Relaxed point defects in Lu2BeS4 (Pnma)

Each is one defect in a periodic cell, named by the atoms that it adds and removes. Nearby atoms may have rearranged, and its site needn't be the most stable one. Unless it was free, the lattice is the bulk crystal's, which may come from another functional.

S in place of one Lu atom (Be8Lu15S33, charge -1), loosely relaxed in r2SCAN:
56
Lattice="0 7.6545 -5.9997 0 7.6545 5.9997 13.0636 0 0" pbc="T T T"
S 10.831 7.877 -4.478
S 7.683 5.738 -4.443
S 4.402 7.681 -4.44
Be 11.833 9.617 -3.671
Lu 9.999 5.707 -3.114
S 3.183 8.596 -2.99
Lu 6.512 11.487 -2.971
Lu 6.49 3.852 -2.942
Lu 6.636 7.693 -2.875
Be 1.147 5.625 -2.535
S 12.259 5.784 -1.694
S 2.318 7.239 -1.698
S 2.082 11.719 -1.681
S 2.15 4.007 -1.56
S 5.283 1.911 -1.464
S 11.821 9.59 -1.55
S 8.672 4.051 -1.432
S 8.802 7.361 -1.398
S 8.751 11.798 -1.439
S 5.713 5.779 -1.324
S 5.91 9.61 -1.332
S 5.692 13.403 -1.298
Be 7.715 5.73 -0.531
Be 7.709 13.42 -0.531
Lu 13.043 11.522 -0.166
Lu 9.574 1.928 -0.094
Lu 13.026 7.73 -0.078
Lu 9.513 9.609 -0.123
Lu 3.333 13.243 -0.071
Lu 13.035 0.095 -0.002
Lu 13.023 3.854 0.005
Lu 3.539 5.588 0.182
Be 5.336 1.99 0.632
Be 5.514 9.564 0.653
S 7.332 1.898 1.375
S 1.163 5.85 1.39
S 4.393 7.865 1.42
S 4.404 11.249 1.43
S 1.127 13.391 1.412
S 4.364 3.56 1.538
S 10.805 3.682 1.506
S 7.665 5.781 1.549
S 10.921 7.911 1.488
S 0.828 9.628 1.524
S 10.896 11.286 1.482
S 0.686 1.993 1.557
S 7.467 9.567 1.601
Be 11.893 9.613 2.361
Lu 9.973 5.807 2.903
Lu 3.036 9.565 3.015
Lu 6.471 7.648 3.066
Be 1.16 5.781 3.542
S 12.21 5.841 4.304
S 2.145 7.484 4.428
S 11.854 9.62 4.454
S 8.656 7.467 4.569

S in place of one Lu atom (Be8Lu15S33, charge -3), loosely relaxed in r2SCAN:
56
Lattice="0 7.6545 -5.9997 0 7.6545 5.9997 13.0636 0 0" pbc="T T T"
Lu 13.046 7.727 -5.895
S 4.938 7.889 -5.275
S 7.703 5.794 -4.498
S 0.963 5.7 -4.441
S 10.838 7.898 -4.416
S 0.799 9.571 -4.29
S 3.71 7.493 -3.642
Be 11.912 9.587 -3.577
Lu 6.544 3.917 -3.067
Lu 9.967 5.757 -3.059
Lu 6.318 7.701 -3.027
Lu 6.434 11.467 -2.994
Be 1.056 5.722 -2.328
S 11.883 1.942 -1.464
S 2.105 3.996 -1.54
S 12.124 5.684 -1.508
S 2.035 7.346 -1.463
S 8.645 7.456 -1.472
S 5.501 9.61 -1.481
S 11.854 9.559 -1.469
S 2.159 11.81 -1.491
S 8.676 4.062 -1.443
S 8.68 11.741 -1.425
S 5.649 13.378 -1.431
S 5.725 5.743 -1.333
Be 7.694 5.771 -0.56
Be 7.626 13.41 -0.594
Lu 9.608 1.954 -0.065
Lu 9.579 9.575 -0.096
Lu 0.044 11.491 -0.077
Lu 13.046 7.641 0.018
Lu 0.032 3.778 0.128
Lu 3.418 5.72 0.082
Lu 3.341 13.484 0.211
Be 5.508 2.238 0.451
Be 5.417 9.591 0.537
S 7.448 2.016 1.402
S 4.41 3.671 1.385
S 4.372 7.891 1.424
S 7.401 9.581 1.421
S 4.389 11.292 1.41
S 7.723 5.773 1.532
S 10.877 11.279 1.544
S 10.872 3.651 1.593
S 1.142 5.763 1.557
S 10.867 7.904 1.59
S 0.806 9.587 1.627
Be 11.869 9.608 2.436
Lu 9.973 5.767 2.972
Lu 6.504 7.646 2.986
Lu 3.073 9.601 3.035
Be 1.176 5.771 3.681
S 12.189 5.809 4.422
S 5.423 9.693 4.361
S 2.111 7.554 4.506
S 8.645 7.48 4.571

S in place of one Lu atom (Be8Lu15S33, charge -5), loosely relaxed in r2SCAN:
56
Lattice="0 7.6545 -5.9997 0 7.6545 5.9997 13.0636 0 0" pbc="T T T"
S 4.289 8.23 -4.903
S 0.988 5.791 -4.465
S 7.686 5.824 -4.497
S 10.868 7.912 -4.427
S 0.793 9.615 -4.29
Be 11.908 9.6 -3.562
Lu 6.103 7.626 -3.153
Lu 6.229 4.087 -3.072
S 4.215 5.77 -3.129
Lu 9.93 5.78 -3.047
Be 1.03 5.792 -2.353
S 1.967 3.944 -1.596
S 1.937 7.503 -1.579
S 5.482 9.551 -1.581
S 8.698 4.049 -1.472
S 12.101 5.713 -1.514
S 11.852 9.626 -1.45
S 2.197 11.873 -1.498
S 11.854 1.979 -1.446
S 8.822 7.52 -1.44
S 8.649 11.751 -1.402
S 5.666 13.455 -1.378
S 6.128 5.893 -1.112
Be 7.627 13.45 -0.574
Lu 3.583 5.787 -0.442
Be 8.007 5.825 -0.45
Lu 0.096 11.54 -0.085
Lu 9.561 1.996 -0.027
Lu 13.04 7.65 0.014
Lu 9.569 9.61 -0.028
Lu 0.033 0.129 0.071
Lu 0.023 3.838 0.152
Lu 3.445 13.51 0.318
Be 5.414 9.41 0.44
Be 5.299 2.205 0.47
S 4.314 11.004 1.14
S 7.325 1.959 1.345
S 4.465 3.934 1.27
S 4.41 7.753 1.391
S 7.363 9.658 1.435
S 1.179 5.8 1.484
S 10.914 11.338 1.548
S 10.845 3.667 1.63
S 7.835 5.797 1.626
S 10.863 7.939 1.642
S 0.775 9.605 1.619
Be 11.859 9.646 2.458
Lu 6.388 3.832 2.964
Lu 6.516 7.712 2.982
Lu 3.076 9.545 2.951
Lu 9.994 5.787 3.061
Be 1.224 5.8 3.608
S 5.346 9.708 4.349
S 12.228 5.844 4.415
S 2.121 7.551 4.45
S 8.658 7.517 4.601

S in place of one Lu atom (Be8Lu15S33, charge -2, atomic moments summing to 0.7 μB), loosely relaxed in r2SCAN:
56
Lattice="0 7.6545 -5.9997 0 7.6545 5.9997 13.0636 0 0" pbc="T T T"
Lu 13.043 7.725 -5.925
S 4.628 7.979 -5.217
S 7.669 5.813 -4.472
S 10.843 7.893 -4.427
S 0.819 9.559 -4.317
Be 11.926 9.578 -3.594
S 3.859 7.207 -3.512
Lu 9.977 5.755 -3.067
Lu 6.516 3.908 -3.03
Lu 6.431 7.743 -2.971
Lu 6.44 11.503 -2.949
Be 1.071 5.708 -2.366
S 5.395 2.009 -1.566
S 2.133 11.77 -1.564
S 11.882 1.947 -1.481
S 2.123 4.009 -1.545
S 12.152 5.696 -1.543
S 2.077 7.366 -1.545
S 8.67 7.457 -1.45
S 5.482 9.609 -1.478
S 11.847 9.561 -1.485
S 8.675 4.064 -1.442
S 8.676 11.76 -1.409
S 5.658 13.424 -1.371
S 5.746 5.762 -1.309
Be 7.648 13.438 -0.566
Be 7.718 5.768 -0.541
Lu 9.615 1.953 -0.07
Lu 9.575 9.599 -0.082
Lu 0.027 11.495 -0.097
Lu 13.038 7.66 -0.013
Lu 0.032 3.779 0.111
Lu 3.438 5.729 0.095
Lu 3.309 13.379 0.099
Be 5.53 2.306 0.504
Be 5.408 9.584 0.553
S 7.418 2.015 1.413
S 4.414 3.712 1.434
S 4.373 7.892 1.442
S 7.39 9.6 1.439
S 4.376 11.274 1.421
S 1.141 5.786 1.504
S 7.717 5.778 1.549
S 10.884 11.29 1.542
S 0.996 13.365 1.52
S 10.878 3.642 1.582
S 10.881 7.903 1.564
S 0.807 9.592 1.603
Be 11.876 9.606 2.421
Lu 9.978 5.766 2.961
Lu 6.513 7.66 2.999
Lu 3.041 9.59 3.044
Be 1.154 5.76 3.633
S 12.188 5.807 4.398
S 2.093 7.517 4.458
S 8.656 7.487 4.573

S in place of one Lu atom (Be8Lu15S33, charge -4, atomic moments summing to 0.7 μB), loosely relaxed in r2SCAN:
56
Lattice="0 7.6545 -5.9997 0 7.6545 5.9997 13.0636 0 0" pbc="T T T"
Lu 0.002 7.75 -5.921
S 4.311 8.136 -4.87
S 1.011 5.769 -4.487
S 7.712 5.811 -4.492
S 10.852 7.91 -4.425
S 0.799 9.602 -4.317
Be 11.913 9.596 -3.578
S 4.25 6.057 -3.315
Lu 6.232 4.087 -3.098
Lu 6.291 7.661 -3.064
Lu 9.943 5.756 -3.045
Be 1.049 5.815 -2.374
S 5.331 2.051 -1.591
S 2.051 4.007 -1.62
S 1.949 7.519 -1.575
S 11.873 1.97 -1.459
S 8.663 4.041 -1.482
S 12.12 5.708 -1.535
S 5.462 9.562 -1.547
S 11.838 9.605 -1.464
S 2.169 11.81 -1.549
S 8.749 7.493 -1.446
S 8.656 11.752 -1.407
S 5.681 13.469 -1.366
S 6.023 5.826 -1.099
Be 7.652 13.447 -0.568
Be 7.933 5.78 -0.452
Lu 3.504 5.83 -0.279
Lu 0.08 11.523 -0.098
Lu 9.58 1.999 -0.042
Lu 13.04 7.652 0.004
Lu 9.563 9.608 -0.045
Lu 0.045 3.828 0.117
Lu 3.416 13.452 0.173
Be 5.365 2.238 0.526
Be 5.406 9.445 0.483
S 4.273 11.041 1.206
S 4.442 3.887 1.329
S 7.345 1.982 1.373
S 4.41 7.781 1.435
S 7.352 9.686 1.449
S 1.199 5.796 1.467
S 10.906 11.324 1.537
S 10.872 3.673 1.598
S 7.802 5.802 1.627
S 10.855 7.929 1.613
S 0.776 9.602 1.617
Be 11.856 9.633 2.442
Lu 6.389 3.846 3.004
Lu 9.991 5.781 3.032
Lu 6.537 7.735 3.005
Lu 3.049 9.535 2.993
Be 1.211 5.77 3.595
S 12.227 5.828 4.39
S 2.109 7.525 4.452
S 8.672 7.511 4.604

S in place of one Be atom (Be7Lu16S33, charge +2), loosely relaxed in r2SCAN:
56
Lattice="0 7.6545 -5.9997 0 7.6545 5.9997 13.0636 0 0" pbc="T T T"
S 4.473 7.845 -4.601
S 7.696 5.837 -4.471
S 10.911 7.863 -4.455
S 0.828 9.58 -4.37
Be 11.885 9.569 -3.58
Lu 10.042 5.742 -3.067
Lu 3.035 9.712 -2.949
Lu 6.603 7.624 -2.728
Be 1.211 5.741 -2.437
S 12.269 5.736 -1.654
S 2.22 7.452 -1.637
S 2.059 11.681 -1.553
S 2.18 4.038 -1.548
S 5.323 9.574 -1.502
S 11.872 9.597 -1.494
S 8.631 11.669 -1.463
S 5.359 1.947 -1.418
S 8.716 4.002 -1.443
S 5.715 5.667 -1.356
S 8.748 7.391 -1.371
S 5.674 13.442 -1.359
Be 7.72 5.665 -0.554
Be 7.704 13.372 -0.588
Lu 9.754 1.875 -0.177
Lu 0.012 7.673 -0.075
Lu 9.626 9.573 -0.054
Lu 0.034 0.01 0.009
Lu 0.019 3.849 0.011
Lu 12.975 11.512 0.009
Lu 3.402 13.223 0.018
Lu 3.438 5.739 0.108
S 6.04 0.797 0.17
Be 5.333 9.574 0.603
S 7.373 1.882 1.361
S 7.348 9.566 1.355
S 10.87 3.586 1.529
S 4.303 3.737 1.536
S 7.692 5.663 1.518
S 1.131 5.796 1.472
S 10.917 7.846 1.545
S 4.337 7.902 1.467
S 1.201 13.394 1.47
S 0.805 9.586 1.575
S 4.396 11.245 1.564
S 10.869 11.255 1.583
Be 11.883 9.535 2.406
Lu 9.994 5.703 2.922
Lu 6.555 7.603 2.862
Lu 6.665 11.545 2.925
Lu 6.383 3.876 3.022
Lu 2.912 9.551 3.052
Be 1.131 5.773 3.556
S 12.214 5.783 4.38
S 2.206 7.41 4.465
S 8.658 7.445 4.531
S 11.981 9.567 4.492

S in place of one Be atom (Be7Lu16S33, charge +4), loosely relaxed in r2SCAN:
56
Lattice="0 7.6545 -5.9997 0 7.6545 5.9997 13.0636 0 0" pbc="T T T"
Lu 0.02 7.638 -5.968
S 4.371 7.957 -4.593
S 7.677 5.893 -4.461
S 10.857 7.892 -4.475
S 0.824 9.569 -4.357
Be 11.854 9.566 -3.585
Lu 10.037 5.761 -3.084
Lu 2.915 9.57 -2.791
Lu 6.598 7.621 -2.744
Lu 6.595 11.509 -2.738
Be 1.15 5.643 -2.467
S 12.248 5.686 -1.66
S 2.117 7.412 -1.653
S 2.118 11.724 -1.651
S 2.208 4.033 -1.517
S 8.682 4.018 -1.471
S 5.307 9.565 -1.49
S 11.856 9.566 -1.495
S 5.328 1.914 -1.446
S 8.728 7.407 -1.357
S 8.722 11.725 -1.352
S 5.706 5.663 -1.34
S 5.704 13.472 -1.341
Be 7.731 5.67 -0.545
Be 7.733 13.466 -0.547
Lu 9.796 1.91 -0.267
Lu 0.02 3.844 0.033
Lu 3.399 5.911 -0.026
Lu 12.974 7.622 -0.042
Lu 9.632 9.562 -0.016
Lu 12.973 11.513 -0.044
Lu 3.396 13.228 -0.025
S 5.362 1.914 0.562
Be 5.343 9.567 0.632
S 7.293 1.909 1.308
S 4.377 3.525 1.404
S 7.35 9.563 1.382
S 10.858 3.587 1.521
S 7.675 5.581 1.539
S 1.224 5.773 1.455
S 4.369 7.888 1.531
S 0.796 9.57 1.497
S 4.378 11.249 1.531
S 1.222 13.365 1.456
S 10.898 7.858 1.58
S 10.893 11.272 1.577
Be 11.903 9.566 2.398
Lu 10.035 5.708 2.919
Lu 6.641 7.548 2.864
Lu 6.646 11.58 2.866
Lu 2.852 9.571 3.004
Be 1.152 5.839 3.532
S 12.248 5.794 4.339
S 2.207 7.451 4.481
S 8.685 7.462 4.52
S 12.046 9.568 4.476

S in place of one Be atom (Be7Lu16S33, charge -2), loosely relaxed in r2SCAN:
56
Lattice="0 7.6545 -5.9997 0 7.6545 5.9997 13.0636 0 0" pbc="T T T"
S 7.682 5.755 -4.488
S 10.96 7.814 -4.475
S 4.179 7.595 -4.379
S 0.813 9.569 -4.435
S 8.292 9.559 -3.625
Be 11.894 9.565 -3.622
Lu 6.479 7.697 -3.14
Lu 9.933 5.741 -3.05
Lu 3.095 9.567 -3.049
Be 1.125 5.789 -2.469
S 2.126 4.067 -1.64
S 12.189 5.742 -1.646
S 2.05 7.486 -1.564
S 5.329 9.568 -1.589
S 2.062 11.649 -1.565
S 11.823 1.91 -1.482
S 8.655 3.998 -1.484
S 11.828 9.567 -1.521
S 5.685 5.765 -1.415
S 8.664 7.343 -1.361
S 8.656 11.79 -1.36
S 5.685 13.369 -1.415
Be 7.654 5.671 -0.579
Be 7.651 13.46 -0.578
Lu 13.054 3.82 -0.065
Lu 9.545 9.564 -0.097
Lu 9.514 1.908 0.005
Lu 3.429 5.738 0.029
Lu 13.008 7.665 -0.012
Lu 13.012 11.47 -0.012
Lu 3.427 13.404 0.032
Be 5.337 9.568 0.504
S 6.891 1.913 0.792
S 7.323 9.564 1.326
S 1.081 5.751 1.437
S 4.332 7.88 1.361
S 4.337 11.255 1.359
S 1.08 13.384 1.436
S 10.953 3.662 1.523
S 7.681 5.728 1.51
S 4.18 3.89 1.622
S 10.849 7.877 1.556
S 0.778 9.568 1.625
S 10.845 11.257 1.552
Be 11.839 9.567 2.426
Lu 6.483 3.783 2.856
Lu 9.931 5.731 2.947
Lu 6.447 7.674 2.992
Lu 3.089 9.571 3.023
Lu 6.45 11.459 2.989
Be 1.13 5.691 3.532
S 12.19 5.734 4.351
S 2.124 7.416 4.356
S 5.295 9.57 4.386
S 8.655 7.48 4.516
Lu 13.057 7.66 5.935

S in place of one Be atom (Be7Lu16S33, charge -4), loosely relaxed in r2SCAN:
56
Lattice="0 7.6545 -5.9997 0 7.6545 5.9997 13.0636 0 0" pbc="T T T"
S 7.681 5.795 -4.478
S 10.97 7.778 -4.454
S 0.833 9.562 -4.476
S 4.222 7.541 -4.329
Be 11.906 9.564 -3.636
Lu 6.671 7.819 -3.095
Lu 3.162 9.567 -3.111
Lu 6.666 11.318 -3.097
Lu 9.912 5.627 -3.045
S 8.673 9.577 -2.942
Be 1.136 5.793 -2.491
S 2.113 4.051 -1.669
S 12.194 5.732 -1.68
S 2.051 7.483 -1.583
S 5.297 9.57 -1.569
S 2.061 11.652 -1.585
S 8.61 3.848 -1.486
S 11.933 9.566 -1.546
S 5.686 5.748 -1.423
S 5.686 13.393 -1.428
S 8.704 7.11 -1.27
S 8.7 12.021 -1.274
Be 7.632 5.503 -0.562
Be 7.631 13.63 -0.566
Lu 9.471 9.567 -0.411
Lu 13.015 3.791 -0.102
Lu 3.444 5.688 0.004
Lu 12.998 7.644 -0.027
Lu 13.005 11.488 -0.03
Lu 3.443 13.453 0.004
Lu 9.238 1.906 0.413
Be 5.333 9.567 0.489
S 6.721 1.91 0.908
S 4.311 7.86 1.302
S 7.325 9.566 1.254
S 4.312 11.275 1.3
S 1.08 5.729 1.411
S 1.079 13.407 1.41
S 10.966 3.696 1.545
S 7.68 5.685 1.528
S 10.811 7.902 1.474
S 10.816 11.232 1.466
S 0.744 9.567 1.589
S 4.223 3.945 1.668
Be 11.785 9.567 2.398
Lu 6.425 7.67 2.944
Lu 3.076 9.569 2.937
Lu 6.425 11.468 2.943
Lu 9.916 5.839 2.953
Be 1.139 5.688 3.508
S 5.234 9.57 4.225
S 12.196 5.742 4.317
S 2.104 7.432 4.333
S 8.614 7.628 4.51
S 11.79 9.563 4.496
Lu 13.007 7.683 5.897

S in place of one Be atom (Be7Lu16S33, charge +1, atomic moments summing to 0.7 μB), loosely relaxed in r2SCAN:
56
Lattice="0 7.6545 -5.9997 0 7.6545 5.9997 13.0636 0 0" pbc="T T T"
Lu 0.03 7.654 -5.996
S 7.716 5.808 -4.453
S 4.448 7.762 -4.453
S 7.494 9.506 -4.458
S 10.927 7.849 -4.444
S 0.832 9.579 -4.389
Be 11.895 9.564 -3.584
Lu 10.032 5.717 -3.059
Lu 3.04 9.694 -2.941
Lu 6.615 7.591 -2.718
Be 1.201 5.749 -2.443
S 12.259 5.738 -1.656
S 2.162 4.04 -1.573
S 2.202 7.451 -1.625
S 2.06 11.696 -1.568
S 8.696 3.972 -1.456
S 5.33 9.565 -1.52
S 11.883 9.593 -1.495
S 8.645 11.691 -1.441
S 5.721 5.646 -1.326
S 8.77 7.352 -1.343
S 5.691 13.462 -1.348
Be 7.705 13.409 -0.565
Be 7.723 5.627 -0.535
Lu 9.734 1.87 -0.148
Lu 0.02 7.663 -0.063
Lu 9.622 9.567 -0.065
Lu 0.017 3.849 -0.004
Lu 12.987 11.52 0.01
Lu 3.395 13.294 -0.02
Lu 3.434 5.714 0.097
S 5.987 0.919 0.378
Be 5.338 9.569 0.56
S 7.355 9.565 1.313
S 4.343 7.882 1.402
S 4.376 11.276 1.425
S 10.885 3.592 1.538
S 7.696 5.67 1.535
S 1.126 5.779 1.466
S 10.92 7.852 1.541
S 1.198 13.406 1.462
S 4.3 3.742 1.554
S 0.807 9.587 1.57
S 10.873 11.245 1.577
Be 11.894 9.534 2.405
Lu 9.987 5.719 2.931
Lu 6.521 7.647 2.882
Lu 6.578 11.502 2.92
Lu 6.394 3.883 3.038
Lu 2.998 9.581 3.004
Be 1.126 5.782 3.55
S 5.331 9.612 4.311
S 12.21 5.78 4.377
S 2.178 7.447 4.431
S 8.66 7.457 4.528
S 11.966 9.564 4.497

S in place of one Be atom (Be7Lu16S33, charge +3, atomic moments summing to 0.7 μB), loosely relaxed in r2SCAN:
56
Lattice="0 7.6545 -5.9997 0 7.6545 5.9997 13.0636 0 0" pbc="T T T"
Lu 0.015 7.647 -5.982
S 7.695 5.863 -4.468
S 4.329 7.863 -4.502
S 10.88 7.881 -4.461
S 0.828 9.568 -4.368
Be 11.87 9.565 -3.581
Lu 10.034 5.749 -3.076
Lu 6.575 7.614 -2.789
Lu 2.924 9.567 -2.807
Lu 6.577 11.518 -2.787
Be 1.15 5.664 -2.461
S 12.245 5.696 -1.647
S 2.118 7.414 -1.622
S 2.124 11.722 -1.62
S 2.194 4.027 -1.538
S 8.681 4.012 -1.471
S 5.312 9.568 -1.502
S 11.873 9.564 -1.492
S 8.721 7.404 -1.374
S 8.717 11.73 -1.37
S 5.702 5.662 -1.34
S 5.7 13.474 -1.343
Be 7.725 5.673 -0.554
Be 7.725 13.462 -0.555
Lu 9.756 1.909 -0.21
Lu 0.016 3.833 0.02
Lu 3.405 5.863 -0.01
Lu 12.983 7.628 -0.027
Lu 9.633 9.563 -0.038
Lu 12.984 11.506 -0.033
Lu 3.399 13.285 -0.007
S 5.379 1.908 0.542
Be 5.347 9.568 0.603
S 7.408 1.912 1.412
S 7.354 9.565 1.362
S 4.347 3.595 1.47
S 10.88 3.595 1.535
S 7.692 5.615 1.533
S 1.204 5.764 1.458
S 4.369 7.879 1.484
S 0.797 9.569 1.531
S 4.376 11.26 1.481
S 1.195 13.371 1.459
S 10.896 7.863 1.577
S 10.893 11.269 1.572
Be 11.894 9.567 2.41
Lu 10.035 5.718 2.921
Lu 6.616 7.571 2.878
Lu 6.617 11.566 2.875
Lu 2.908 9.573 2.991
Be 1.155 5.819 3.539
S 12.247 5.783 4.349
S 5.347 9.577 4.422
S 2.192 7.46 4.46
S 8.687 7.466 4.521
S 12 9.567 4.491

S in place of one Be atom (Be7Lu16S33, charge -1, atomic moments summing to 0.7 μB), loosely relaxed in r2SCAN:
56
Lattice="0 7.6545 -5.9997 0 7.6545 5.9997 13.0636 0 0" pbc="T T T"
S 7.674 5.775 -4.483
S 10.948 7.824 -4.471
S 4.218 7.648 -4.414
S 0.812 9.568 -4.441
S 8.236 9.563 -3.663
Be 11.895 9.566 -3.618
Lu 9.941 5.74 -3.06
Lu 6.444 7.652 -3.05
Lu 3.069 9.567 -3.037
Be 1.124 5.77 -2.469
S 12.19 5.743 -1.656
S 2.129 4.06 -1.625
S 2.066 7.479 -1.59
S 5.31 9.568 -1.576
S 2.082 11.66 -1.588
S 11.838 1.912 -1.488
S 8.649 4.002 -1.479
S 11.845 9.565 -1.517
S 5.68 5.737 -1.387
S 8.662 7.364 -1.374
S 8.655 11.765 -1.37
S 5.679 13.398 -1.385
Be 7.659 5.675 -0.572
Be 7.657 13.456 -0.572
Lu 13.046 3.832 -0.063
Lu 9.568 9.561 -0.081
Lu 9.542 1.909 -0.023
Lu 3.407 5.763 0.011
Lu 13.012 7.649 -0.014
Lu 13.019 11.481 -0.02
Lu 3.405 13.384 0.022
Be 5.331 9.568 0.516
S 6.856 1.914 0.786
S 7.326 9.564 1.318
S 1.107 5.745 1.438
S 4.333 7.874 1.364
S 4.337 11.262 1.36
S 1.102 13.388 1.437
S 10.944 3.654 1.526
S 7.672 5.705 1.517
S 10.859 11.263 1.546
S 4.222 3.835 1.579
S 10.859 7.872 1.558
S 0.783 9.568 1.601
Be 11.855 9.569 2.42
Lu 6.444 3.828 2.948
Lu 9.94 5.73 2.941
Lu 6.451 7.68 2.977
Lu 3.08 9.572 3.022
Lu 6.451 11.453 2.973
Be 1.129 5.711 3.53
S 12.193 5.733 4.343
S 2.126 7.423 4.373
S 5.298 9.568 4.381
S 8.651 7.475 4.521
Lu 13.047 7.648 5.937

S in place of one Be atom (Be7Lu16S33, charge -3, atomic moments summing to 0.7 μB), loosely relaxed in r2SCAN:
56
Lattice="0 7.6545 -5.9997 0 7.6545 5.9997 13.0636 0 0" pbc="T T T"
S 7.677 5.778 -4.479
S 10.981 7.785 -4.457
S 0.839 9.566 -4.471
S 4.219 7.576 -4.358
Be 11.92 9.564 -3.638
S 8.543 9.567 -3.172
Lu 9.93 5.653 -3.064
Lu 6.594 7.759 -3.093
Lu 3.131 9.569 -3.08
Be 1.132 5.796 -2.481
S 2.123 4.061 -1.653
S 12.195 5.737 -1.661
S 2.049 7.488 -1.572
S 5.305 9.567 -1.57
S 11.893 9.567 -1.55
S 2.058 11.649 -1.57
S 11.768 1.911 -1.482
S 8.627 3.897 -1.491
S 5.68 5.741 -1.42
S 5.683 13.398 -1.42
S 8.684 7.167 -1.31
S 8.679 11.965 -1.306
Be 7.633 5.547 -0.567
Be 7.633 13.588 -0.565
Lu 9.466 9.564 -0.403
Lu 13.037 3.799 -0.092
Lu 3.437 5.714 0.02
Lu 12.993 7.664 -0.013
Lu 12.998 11.47 -0.014
Lu 3.439 13.425 0.021
Lu 9.393 1.906 0.243
Be 5.336 9.567 0.5
S 6.814 1.908 0.896
S 4.319 7.873 1.342
S 7.334 9.566 1.264
S 4.322 11.262 1.339
S 1.077 5.738 1.421
S 1.081 13.398 1.42
S 10.977 3.691 1.54
S 7.674 5.703 1.52
S 10.793 7.909 1.475
S 10.793 11.225 1.467
S 4.221 3.908 1.641
S 0.742 9.568 1.626
Be 11.77 9.568 2.406
Lu 6.593 3.721 2.905
Lu 9.93 5.817 2.935
Lu 6.441 7.682 2.956
Lu 3.078 9.57 2.987
Lu 6.441 11.455 2.954
Be 1.134 5.684 3.519
S 12.196 5.738 4.338
S 2.12 7.419 4.345
S 5.266 9.569 4.321
S 8.63 7.581 4.506
Lu 13.035 7.678 5.906

Lu in place of one S atom (Be8Lu17S31, charge +1), loosely relaxed in r2SCAN:
56
Lattice="0 7.6545 -5.9997 0 7.6545 5.9997 13.0636 0 0" pbc="T T T"
Lu 12.977 7.618 -5.963
S 7.687 5.724 -4.457
S 10.883 7.85 -4.396
S 0.9 9.539 -4.375
Be 11.829 9.553 -3.577
Lu 6.546 3.805 -2.969
Lu 9.97 5.699 -3.034
Lu 6.536 7.626 -2.999
Lu 6.561 11.491 -2.949
Lu 3.128 9.557 -2.842
Be 1.132 5.735 -2.421
S 12.238 5.728 -1.637
S 2.181 7.382 -1.595
S 2.159 11.721 -1.567
S 5.338 1.884 -1.476
S 11.899 1.893 -1.466
S 2.156 3.918 -1.518
S 5.417 9.537 -1.523
S 11.917 9.561 -1.485
S 8.675 4.036 -1.39
S 5.668 5.726 -1.401
S 8.657 7.431 -1.44
S 8.7 11.696 -1.411
S 5.7 13.417 -1.35
Be 7.666 5.738 -0.555
Be 7.707 13.386 -0.544
Lu 9.62 1.89 -0.07
Lu 9.613 9.543 -0.069
Lu 3.011 1.844 -0.004
Lu 12.978 3.832 0.04
Lu 0.01 7.645 -0.013
Lu 13.04 11.475 0.011
Lu 3.455 13.339 0.042
Lu 3.453 5.739 0.058
Be 5.459 9.537 0.558
Be 5.56 1.893 0.662
S 4.419 3.601 1.445
S 4.458 7.822 1.387
S 7.412 9.556 1.422
S 4.464 11.28 1.37
S 7.432 1.896 1.45
S 1.181 5.74 1.492
S 7.686 5.735 1.536
S 1.204 13.378 1.486
S 10.873 3.595 1.595
S 10.918 7.85 1.553
S 0.812 9.561 1.613
S 10.896 11.249 1.571
Be 11.883 9.546 2.434
Lu 3.134 9.562 2.844
Lu 9.973 5.747 2.94
Lu 6.554 7.646 3.014
Be 1.112 5.718 3.582
S 12.226 5.731 4.375
S 2.155 7.501 4.473
S 8.695 7.427 4.586

Lu in place of one S atom (Be8Lu17S31, charge +3), loosely relaxed in r2SCAN:
56
Lattice="0 7.6545 -5.9997 0 7.6545 5.9997 13.0636 0 0" pbc="T T T"
S 7.672 5.714 -4.455
S 10.89 7.862 -4.382
S 0.933 9.549 -4.392
Be 11.807 9.55 -3.521
Lu 9.967 5.694 -3.054
Lu 6.574 3.81 -2.957
Lu 6.583 7.61 -2.97
Lu 6.616 11.475 -2.946
Lu 3.124 9.576 -2.67
Be 1.13 5.754 -2.477
S 12.252 5.729 -1.663
S 2.147 3.896 -1.554
S 2.178 7.369 -1.591
S 5.264 1.876 -1.468
S 11.904 1.899 -1.459
S 5.443 9.535 -1.518
S 11.933 9.564 -1.475
S 2.188 11.769 -1.543
S 8.692 4.027 -1.389
S 5.686 5.715 -1.382
S 8.685 7.423 -1.429
S 8.712 11.689 -1.402
S 5.701 13.388 -1.361
Be 7.694 5.73 -0.553
Be 7.706 13.374 -0.543
Lu 9.61 1.882 -0.076
Lu 9.622 9.547 -0.054
Lu 2.957 1.901 -0.026
Lu 12.91 3.873 0.019
Lu 13.037 7.643 -0.006
Lu 13.03 11.483 0.011
Lu 12.918 15.246 0.021
Lu 3.476 5.745 0.056
Lu 3.495 13.397 0.071
Be 5.5 9.552 0.56
Be 5.504 1.841 0.692
S 7.39 1.865 1.421
S 4.465 7.829 1.367
S 7.417 9.548 1.443
S 4.482 11.291 1.365
S 4.357 3.563 1.485
S 1.186 5.731 1.465
S 7.685 5.718 1.534
S 1.207 13.4 1.459
S 10.887 3.581 1.606
S 10.913 7.846 1.569
S 0.798 9.561 1.6
S 10.902 11.256 1.575
Be 11.859 9.549 2.445
Lu 3.112 9.557 2.689
Lu 9.976 5.745 2.946
Lu 6.569 7.618 3.024
Be 1.131 5.718 3.532
S 12.254 5.733 4.345
S 2.157 7.562 4.464
S 8.691 7.421 4.595
